Relaxed surfaces of ThCoBi (F-43m)

Miller indices refer to the conventional cell with roughly a = 6.6 Å. A slab's termination, or an adsorbate's site, needn't be the most stable one. Unless it was free, the lattice is the bulk crystal's, which may come from another functional.

A (100) slab (10 Bi, 10 Co and 10 Th atoms), relaxed in r2SCAN:
30
Lattice="6.5987 0 0 0 6.5987 0 0 0 32.1167" pbc="T T F"
Co 1.65 4.949 8.559
Bi 3.404 0.105 9.392
Bi 6.494 3.194 9.392
Th 3.216 3.383 9.527
Th 0.083 6.515 9.527
Co 1.65 1.65 11.154
Co 4.949 4.949 11.154
Th 0.013 3.313 12.74
Th 3.286 6.585 12.74
Bi 6.588 0.012 12.776
Bi 3.31 3.288 12.776
Co 4.949 1.65 14.402
Co 1.65 4.949 14.41
Th 0.001 0 16.058
Bi 3.301 0 16.058
Th 3.299 3.299 16.058
Bi 6.597 3.299 16.058
Co 1.65 1.65 17.707
Co 4.949 4.949 17.715
Bi 3.31 3.311 19.341
Bi 6.588 6.587 19.341
Th 3.286 0.014 19.377
Th 0.013 3.286 19.377
Co 4.949 1.65 20.963
Co 1.65 4.949 20.963
Th 0.083 0.083 22.59
Th 3.216 3.216 22.59
Bi 6.494 3.404 22.724
Bi 3.404 6.494 22.724
Co 1.65 1.65 23.557

A (100) slab (5 Bi, 5 Co and 5 Th atoms), relaxed in r2SCAN with the first 6 atoms held:
15
Lattice="4.666 0 0 0 4.666 0 0 0 30.467" pbc="T T F"
Th 0 0 12.759
Bi 2.333 2.333 12.759
Co 0 2.333 14.409
Bi 0 0 16.058
Th 2.333 2.333 16.058
Co 2.333 0 17.708
Co 0 2.333 8.444
Th 2.333 2.333 9.423
Bi 0 0 9.504
Co 2.333 0 11.178
Bi 2.333 2.333 19.313
Th 0 0 19.372
Co 0 2.333 21.023
Th 2.333 2.333 22.528
Bi 0 0 22.734

A (110) slab (7 Bi, 7 Co and 7 Th atoms), relaxed in r2SCAN:
21
Lattice="4.666 0 0 0 6.5987 0 0 0 29.6179" pbc="T T F"
Bi 0 3.341 7.574
Th 0 0.03 7.93
Co 2.333 1.666 8.196
Th 2.333 3.196 10.009
Co 0 5.104 9.954
Bi 2.333 6.507 10.216
Bi 0 3.309 12.441
Th 0 0.02 12.503
Co 2.333 1.612 12.523
Th 2.333 3.258 14.809
Co 0 4.956 14.809
Bi 2.333 6.557 14.809
Th 0 0.02 17.115
Co 2.333 1.612 17.095
Bi 0 3.309 17.177
Bi 2.333 6.507 19.402
Th 2.333 3.196 19.609
Co 0 5.104 19.664
Co 2.333 1.666 21.422
Th 0 0.03 21.688
Bi 0 3.341 22.044

A (210) slab (20 Bi, 20 Co and 20 Th atoms), relaxed in r2SCAN:
60
Lattice="6.5987 0 0 0 14.7551 0 0 0 30.3751" pbc="T T F"
Co 5.074 1.611 8.353
Bi 6.466 7.284 8.447
Bi 3.163 14.544 8.361
Th 6.506 14.738 8.676
Th 3.21 7.333 8.774
Co 1.669 5.424 9.642
Co 4.924 12.513 9.737
Bi 0.093 3.024 9.88
Bi 3.273 10.337 9.901
Th 3.355 2.875 10.024
Th 6.576 10.312 10.01
Co 4.822 8.108 10.689
Co 1.66 0.778 10.767
Th 3.446 13.263 11.428
Th 0.11 5.894 11.455
Bi 3.412 5.868 11.622
Bi 0.138 13.264 11.585
Co 1.553 10.969 12.131
Co 4.922 3.639 12.202
Th 6.598 1.508 12.931
Bi 6.563 8.85 12.937
Bi 3.299 1.459 12.956
Th 3.259 8.884 12.958
Co 1.649 6.672 13.741
Co 4.959 14.047 13.748
Bi 0.004 4.437 14.454
Th 3.3 4.389 14.489
Th 0.004 11.776 14.47
Bi 3.31 11.821 14.458
Co 1.657 2.211 15.195
Co 4.956 9.593 15.18
Th 3.303 0.028 15.905
Th 0.001 7.415 15.886
Bi 3.303 7.367 15.921
Bi 0.011 14.738 15.917
Co 4.948 5.132 16.634
Co 1.66 12.512 16.627
Th 6.558 2.92 17.418
Bi 3.264 2.954 17.438
Bi 0 10.345 17.419
Th 3.299 10.296 17.444
Co 4.852 0.835 18.244
Co 1.622 8.165 18.174
Bi 0.113 5.936 18.753
Bi 3.437 13.295 18.79
Th 3.41 5.91 18.92
Th 0.147 13.296 18.947
Co 4.959 11.026 19.608
Co 1.522 3.696 19.686
Th 3.277 1.492 20.365
Th 0.056 8.929 20.351
Bi 6.573 1.467 20.474
Bi 3.393 8.78 20.495
Co 1.625 14.046 20.638
Co 4.968 6.38 20.733
Th 6.51 4.471 21.601
Th 3.206 11.821 21.699
Bi 3.166 4.52 21.928
Co 1.775 10.194 22.022
Bi 6.462 12.015 22.014

A (310) slab (10 Bi, 10 Co and 10 Th atoms), relaxed in r2SCAN:
30
Lattice="6.5987 0 0 0 10.4334 0 0 0 25.0101" pbc="T T F"
Bi 3.164 10.232 7.645
Th 6.483 10.316 7.995
Co 1.865 4.683 8.423
Bi 6.464 3.045 8.747
Th 3.198 3.019 8.821
Co 4.906 8.53 9.21
Co 1.333 0.823 9.627
Bi 3.419 6.245 9.807
Th 0.079 6.208 9.913
Th 3.353 9.385 10.82
Co 5.069 4.204 10.997
Bi 0.05 9.33 11.085
Co 1.661 7.225 11.906
Th 0.087 2.072 11.988
Bi 3.409 2.102 12.003
Bi 0.109 5.202 13.007
Th 3.386 5.231 13.022
Co 4.961 0.078 13.104
Bi 3.349 8.407 13.925
Co 1.77 3.099 14.013
Th 0.053 8.352 14.19
Th 3.378 1.095 15.097
Bi 0.12 1.059 15.203
Co 4.632 6.481 15.383
Co 1.606 9.206 15.8
Th 6.498 4.285 16.189
Bi 3.165 4.258 16.263
Co 5.164 2.62 16.587
Th 3.183 7.42 17.015
Bi 6.463 7.505 17.365
